Relaxed structures from a DFT study of an O vacancy holding one H in amorphous InGaZnO4 of low density (5.24 g/cm³)

They can include metastable forms and reference structures, such as a clean host or a free molecule. Learned potentials proposed many of the starting structures, and made any amorphous part.

A periodic cell (Ga24HIn24O95Zn24, charge +1), relaxed in HSE06:
168
Lattice="13.3354 0 0 0 13.3354 0 0 0 13.3354" pbc="T T T"
H 12.574 11.943 0.122
O 13.201 5.114 0.161
O 6.132 8.855 0.164
In 12.673 10.177 0.178
Ga 11.086 1.242 0.345
In 0.995 6.798 0.377
O 4.345 11.266 0.401
O 9.331 1.877 0.491
O 6.643 0.516 0.571
O 4.581 3.293 0.602
Zn 7.324 7.251 0.596
Ga 5.547 4.865 0.699
O 2.988 6.911 0.665
Zn 4.953 12.976 0.816
Ga 8.96 3.638 0.868
O 10.77 9.886 1.111
Zn 0.144 3.542 1.172
O 0.136 8.508 1.23
Ga 1.983 0.863 1.325
Zn 6.015 2.224 1.265
O 7.157 3.914 1.255
O 1.793 2.667 1.452
O 8.784 12.402 1.485
In 5.568 10.073 1.705
O 11.404 0.325 1.927
O 3.677 0.537 1.929
In 10.697 11.68 2.041
In 3.365 3.724 2.286
O 4.822 5.323 2.35
O 7.852 6.709 2.355
O 4.005 8.901 2.355
O 13.009 10.903 2.546
O 12.305 2.915 2.593
O 9.513 4.118 2.584
O 0.801 0.301 2.667
O 1.915 5.262 2.731
In 7.454 13.333 2.704
In 3.505 6.858 2.751
O 5.817 11.927 2.886
Zn 7.658 4.902 3.037
Ga 13.238 9.109 2.983
Ga 12.557 1.184 3.076
O 6.082 1.497 3.167
O 6.984 9.42 3.176
O 2.663 11.575 3.43
Ga 11.098 4.043 3.462
O 12.287 5.457 3.5
Ga 0.858 11.953 3.46
Ga 3.089 9.799 3.652
Ga 7.656 7.81 3.79
O 1.514 8.906 3.878
In 4.143 13.078 3.865
Ga 0.677 4.96 4.02
O 10.351 11.433 4.064
O 4.029 3.11 4.19
O 12.022 8.578 4.202
Ga 5.8 2.682 4.562
O 6.863 4.136 4.622
O 8.184 0.326 4.703
In 6.463 10.663 4.719
O 3.454 7.098 4.817
Zn 10.538 9.635 4.784
O 12.272 1.103 4.86
Zn 12.138 6.794 4.914
O 9.034 8.36 4.924
O 4.394 9.906 4.927
O 6.577 6.87 4.971
O 2.849 0.641 5.244
O 0.912 3.486 5.194
O 11.051 3.587 5.246
O 0.347 11.935 5.215
Ga 9.463 12.427 5.295
O 0.677 6.167 5.426
Zn 1.778 7.796 5.513
O 5.441 12.366 5.617
In 2.787 2.604 5.74
O 8.07 11.424 5.933
Zn 12.601 2.693 5.981
In 5.028 7.804 5.972
Ga 12.418 13.022 5.981
Ga 6.864 0.161 6.104
Ga 6.925 5.28 6.107
O 8.758 5.619 6.052
O 5.839 1.753 6.177
Ga 9.427 7.265 6.371
Zn 1.757 12.88 6.367
Zn 9.802 4.135 6.471
O 6.371 9.511 6.543
O 11.218 7.025 6.593
O 10.704 12.784 6.614
Zn 1.226 4.946 6.83
O 10.45 9.863 6.91
In 4.468 10.643 6.906
O 0.875 8.446 7.097
O 2.809 3.917 7.312
In 8.288 9.891 7.339
O 0.139 0.057 7.43
O 5.744 6.201 7.417
O 3.855 8.703 7.423
O 7.207 3.952 7.512
In 12.133 8.636 7.522
O 2.637 11.581 7.464
O 7.514 0.26 7.845
O 8.569 7.902 7.878
Zn 1.377 10.202 7.943
O 12.89 2.637 8.001
Zn 11.146 11.448 7.954
In 6.022 2.229 8.328
O 9.905 3.582 8.296
O 12.823 10.555 8.336
O 2.433 1.021 8.421
Zn 4.188 5.217 8.415
O 0.555 5.572 8.49
Ga 0.614 1.174 8.831
In 7.064 6.946 8.889
In 1.389 7.365 8.945
O 4.859 11.035 8.908
Ga 8.247 4.071 9.037
Ga 11.372 2.838 9.066
In 3.499 12.704 9.104
In 8.846 0.979 9.228
Zn 3.035 2.729 9.204
O 4.705 3.541 9.21
O 8.085 10.836 9.175
O 5.228 0.492 9.313
O 3.339 6.667 9.344
O 10.822 1.137 9.473
O 12.685 8.12 9.474
In 4.165 8.648 9.49
O 2.111 9.262 9.535
Zn 0.413 4.161 9.625
In 6.481 12.185 9.618
O 7.643 2.511 9.772
O 10.898 11.568 9.93
O 8.181 5.616 9.977
O 6.156 8.299 10.091
O 1.348 2.614 10.235
Zn 12.509 10.238 10.261
O 0.19 0.172 10.509
O 12.094 3.662 10.5
Ga 9.207 11.349 10.545
O 8.261 13.013 10.802
Zn 11.577 13.236 10.797
O 3.05 12.092 11.083
Ga 12.286 7.616 11.184
O 11.12 6.311 11.448
Zn 1.797 9.15 11.446
O 6 11.15 11.409
Zn 9.161 6.155 11.625
O 3.763 9.121 11.709
In 7.068 9.324 11.681
O 0.626 10.722 11.678
Ga 1.318 12.431 11.677
Zn 0.512 1.857 11.84
O 0.73 7.528 11.764
O 11.634 9.234 11.834
Ga 4.274 10.915 11.949
O 8.747 10.538 12.069
In 11.611 4.487 12.316
O 8.525 7.812 12.439
O 10.588 13.311 12.438
O 9.609 4.585 12.808
In 8.494 0.016 12.949
O 1.434 0.43 12.943
Zn 9.889 9.166 12.915
O 12.368 2.433 13.045
O 5.869 6.261 12.987
Zn 4.462 7.676 12.999

A periodic cell (Ga24HIn24O95Zn24, charge +1), relaxed in r2SCAN:
168
Lattice="13.3354 0 0 0 13.3354 0 0 0 13.3354" pbc="T T T"
O 13.286 5.002 0.102
Ga 11.066 1.203 0.222
O 6.219 8.905 0.165
In 12.875 9.621 0.256
O 4.675 3.269 0.441
O 6.707 0.457 0.527
O 9.311 1.776 0.48
O 4.434 11.292 0.524
Ga 5.624 4.869 0.581
In 1.107 6.603 0.58
O 3.125 6.89 0.639
Zn 7.403 7.34 0.55
Ga 9.028 3.582 0.68
O 10.903 9.888 0.852
Zn 5.001 13.035 0.864
Zn 0.113 3.367 1.02
Zn 6.152 2.227 1.125
O 7.233 3.924 1.071
Ga 1.971 0.733 1.305
O 1.784 2.566 1.412
O 8.81 12.269 1.52
O 0.044 8.09 1.598
O 11.52 0.154 1.699
In 5.579 10.025 1.752
O 3.66 0.471 1.983
In 10.735 11.553 2.018
In 3.396 3.675 2.079
O 12.115 2.84 2.346
O 4.902 5.226 2.278
O 7.754 6.722 2.344
O 9.565 4.226 2.355
O 12.895 10.704 2.436
O 4.034 8.832 2.47
O 1.977 5.317 2.625
In 7.526 0.003 2.692
O 0.766 0.28 2.707
In 3.656 6.792 2.762
Ga 12.469 1.154 2.926
Zn 7.728 4.852 2.859
O 5.906 11.901 2.941
O 6.279 1.602 3.02
O 2.45 11.361 3.027
Ga 13.171 8.966 3.193
Ga 11.117 4.117 3.275
O 6.876 9.333 3.281
Ga 0.724 11.85 3.278
O 12.362 5.512 3.368
Ga 2.964 9.691 3.661
Ga 7.58 7.733 3.85
In 4.052 12.588 3.784
Ga 0.709 4.892 3.883
O 4.011 3.061 4.038
O 1.43 8.834 4.104
O 10.452 11.379 4.075
Ga 5.786 2.662 4.431
O 6.902 4.087 4.423
O 0.741 3.136 4.475
O 11.985 8.493 4.466
O 11.937 1.015 4.657
O 8.185 0.202 4.761
O 4.158 10.478 4.827
In 6.49 10.673 4.783
O 3.496 7.171 4.86
O 8.998 8.335 4.9
Zn 10.484 9.616 4.91
Zn 12.143 6.634 4.952
O 2.904 0.261 5.138
In 2.494 2.233 5.108
O 11.095 3.732 5.071
O 6.539 6.811 5.14
O 0.222 11.79 5.066
Ga 9.478 12.326 5.313
O 0.711 5.83 5.524
Zn 12.525 2.636 5.645
Zn 1.76 7.591 5.622
O 8.923 5.597 5.706
O 5.564 12.346 5.785
Ga 12.363 12.997 5.787
Ga 7.147 5.181 5.871
O 8.258 11.095 5.878
Ga 6.861 0.244 6.15
O 5.939 1.872 6.141
Zn 1.7 12.534 6.161
Ga 9.393 7.251 6.331
In 4.964 7.678 6.255
Zn 10.373 4.651 6.511
O 6.2 9.478 6.557
O 10.767 12.637 6.62
O 11.174 6.739 6.656
O 0.298 0.371 6.942
In 4.387 10.725 6.92
O 2.084 2.896 7.001
Zn 1.098 4.587 6.961
O 10.447 9.58 7.027
O 0.876 8.286 7.195
In 8.172 9.763 7.446
O 7.071 4.312 7.491
O 3.656 8.807 7.498
O 12.829 2.984 7.649
O 2.502 11.593 7.586
In 12.135 8.391 7.681
O 7.583 0.046 7.834
O 5.316 6.371 7.847
O 8.406 7.735 7.808
Ga 0.943 1.744 7.949
Zn 11.152 11.237 7.903
Zn 1.346 10.102 8.076
In 5.824 2.446 8.234
O 10.044 3.974 8.248
O 12.776 10.348 8.509
O 1.659 5.274 8.649
Ga 8.321 4.209 8.883
Ga 11.513 3.116 8.997
Zn 3.974 5.431 8.985
In 6.917 6.886 9.017
O 4.795 11.075 8.955
O 2.181 1.062 9.134
In 8.809 1.07 9.117
O 4.411 3.604 9.147
In 1.545 7.346 9.053
O 5.113 0.595 9.187
O 8.016 10.748 9.262
In 3.365 12.701 9.253
O 12.79 7.411 9.419
O 10.697 1.553 9.484
O 7.56 2.637 9.462
In 4.185 8.882 9.594
In 6.44 12.292 9.568
O 2 9.335 9.761
O 10.849 11.848 9.756
H 0.554 0.474 9.996
Zn 3.105 2.581 9.983
O 8.174 5.626 10.025
O 3.389 6.934 9.979
Zn 0.869 4.339 10.101
O 6.211 8.472 10.084
O 13.182 1.085 10.248
O 12.328 4.084 10.3
Zn 12.671 10.926 10.44
Ga 9.219 11.499 10.449
Zn 11.52 0.199 10.657
O 8.213 13.12 10.693
O 1.825 3.188 11.225
Ga 12.345 7.715 11.156
O 2.986 12.047 11.222
O 5.992 11.331 11.443
Zn 9.178 6.221 11.616
O 11.785 9.456 11.586
O 11.114 6.548 11.743
Zn 1.923 9.125 11.712
In 7.094 9.506 11.663
O 3.903 9.192 11.78
Zn 0.647 1.857 11.936
Ga 1.158 12.039 11.895
O 8.794 10.796 12.076
Ga 4.284 11.004 12.073
In 11.667 4.564 12.216
O 0.598 7.746 12.158
O 8.568 7.958 12.343
O 10.599 13.238 12.325
O 9.622 4.49 12.565
Zn 9.989 9.281 12.636
O 12.279 2.44 12.889
O 5.977 6.295 12.91
Zn 4.545 7.66 12.895
In 8.513 13.12 12.908
O 1.272 0.278 12.985
O 1.276 10.508 12.965

A periodic cell (Ga24HIn24O95Zn24, charge +1), relaxed in HSE06:
168
Lattice="13.3354 0 0 0 13.3354 0 0 0 13.3354" pbc="T T T"
O 13.273 5.009 0.126
Ga 11.065 1.22 0.221
O 6.221 8.905 0.19
In 12.839 9.752 0.291
O 6.68 0.491 0.51
O 9.314 1.813 0.463
O 4.661 3.288 0.472
In 1.096 6.627 0.488
O 4.469 11.276 0.513
Ga 5.607 4.882 0.609
Zn 7.4 7.331 0.568
Ga 9.024 3.612 0.695
O 3.09 6.912 0.673
O 10.866 9.96 0.839
Zn 4.987 13.036 0.833
Zn 0.12 3.373 1.04
Zn 6.152 2.255 1.134
O 7.231 3.95 1.08
Ga 1.964 0.739 1.304
O 1.791 2.565 1.434
O 0.018 8.116 1.482
O 8.763 12.328 1.502
O 11.488 0.16 1.699
In 5.579 10.02 1.769
O 3.647 0.439 1.97
In 10.658 11.591 2.01
In 3.392 3.684 2.109
O 4.88 5.246 2.292
O 12.117 2.829 2.36
O 9.568 4.226 2.372
O 7.761 6.733 2.37
O 12.898 10.686 2.419
O 4.058 8.821 2.499
In 7.484 0.011 2.706
O 0.74 0.253 2.672
O 2.002 5.289 2.682
In 3.624 6.792 2.785
Ga 12.458 1.14 2.922
Zn 7.732 4.861 2.883
O 6.294 1.633 3.025
O 2.434 11.331 3.017
O 5.886 11.909 2.956
Ga 13.182 8.927 3.124
Ga 11.122 4.105 3.286
O 6.881 9.355 3.296
Ga 0.715 11.833 3.265
O 12.373 5.486 3.38
Ga 2.965 9.676 3.668
In 4.014 12.57 3.757
Ga 0.716 4.874 3.909
Ga 7.579 7.75 3.865
O 4.012 3.048 4.05
O 1.438 8.764 4.031
O 10.424 11.373 4.048
Ga 5.79 2.67 4.448
O 6.887 4.107 4.447
O 11.987 8.471 4.387
O 0.748 3.124 4.505
O 11.938 1 4.652
O 8.179 0.199 4.758
O 4.13 10.505 4.834
In 6.48 10.691 4.788
Zn 12.148 6.633 4.946
O 3.511 7.193 4.879
O 9.007 8.332 4.905
Zn 10.507 9.601 4.878
O 2.896 0.267 5.104
In 2.506 2.239 5.131
O 11.085 3.729 5.081
O 6.544 6.822 5.149
O 0.231 11.79 5.05
Ga 9.482 12.328 5.301
O 0.714 5.821 5.536
Zn 12.514 2.624 5.647
Zn 1.756 7.581 5.618
O 8.899 5.616 5.789
O 5.578 12.333 5.817
Ga 12.377 12.99 5.78
Ga 7.125 5.191 5.904
O 8.252 11.116 5.866
O 5.923 1.86 6.142
Ga 6.864 0.245 6.156
Zn 1.714 12.534 6.151
Ga 9.408 7.274 6.349
In 4.983 7.687 6.262
Zn 10.346 4.632 6.524
O 6.212 9.488 6.539
O 11.185 6.761 6.645
O 10.783 12.613 6.594
O 0.308 0.367 6.927
In 4.402 10.731 6.924
O 2.074 2.89 7.011
Zn 1.089 4.586 6.989
O 10.475 9.584 6.998
O 0.892 8.284 7.2
In 8.18 9.794 7.418
O 7.074 4.242 7.481
O 3.705 8.819 7.502
O 2.515 11.595 7.581
O 12.815 2.954 7.665
In 12.152 8.402 7.668
O 5.417 6.369 7.824
O 8.44 7.794 7.826
O 7.559 0.124 7.855
Zn 11.152 11.234 7.909
Ga 0.939 1.731 7.95
Zn 1.362 10.093 8.075
In 5.839 2.422 8.241
O 10.029 3.956 8.267
O 12.785 10.35 8.5
O 1.602 5.283 8.675
Ga 8.3 4.211 8.886
Ga 11.499 3.095 9.007
Zn 4.06 5.431 8.965
In 6.963 6.952 9.027
O 4.79 11.086 8.954
O 2.174 1.049 9.133
O 4.413 3.589 9.114
In 1.532 7.335 9.088
O 5.106 0.589 9.21
In 8.774 1.097 9.166
O 8.022 10.829 9.19
In 3.363 12.698 9.253
O 12.77 7.437 9.395
O 10.677 1.527 9.466
O 7.539 2.658 9.513
In 4.191 8.885 9.591
In 6.427 12.291 9.573
O 2.017 9.322 9.749
O 10.844 11.817 9.775
O 3.424 6.933 9.903
H 0.535 0.455 9.995
Zn 3.112 2.575 9.979
O 8.182 5.648 10.002
Zn 0.849 4.338 10.13
O 6.223 8.501 10.094
O 13.169 1.064 10.254
O 12.307 4.049 10.321
Zn 12.677 10.899 10.431
Ga 9.196 11.501 10.442
Zn 11.499 0.184 10.649
O 8.201 13.123 10.721
O 1.827 3.173 11.218
Ga 12.384 7.686 11.152
O 3.006 12.037 11.221
O 5.999 11.307 11.431
Zn 9.199 6.216 11.608
O 11.852 9.415 11.644
O 11.139 6.535 11.732
Zn 1.917 9.108 11.702
In 7.09 9.488 11.701
O 3.905 9.18 11.776
Zn 0.647 1.841 11.927
Ga 1.181 12.039 11.884
O 0.728 7.569 11.958
O 8.8 10.725 12.024
Ga 4.298 10.984 12.066
In 11.674 4.562 12.229
O 10.569 13.267 12.328
O 8.569 7.929 12.367
O 9.641 4.503 12.587
Zn 10.002 9.254 12.626
O 12.293 2.439 12.908
O 5.955 6.3 12.935
Zn 4.528 7.661 12.926
O 1.268 10.487 12.942
In 8.497 13.22 12.911
O 1.293 0.27 12.981
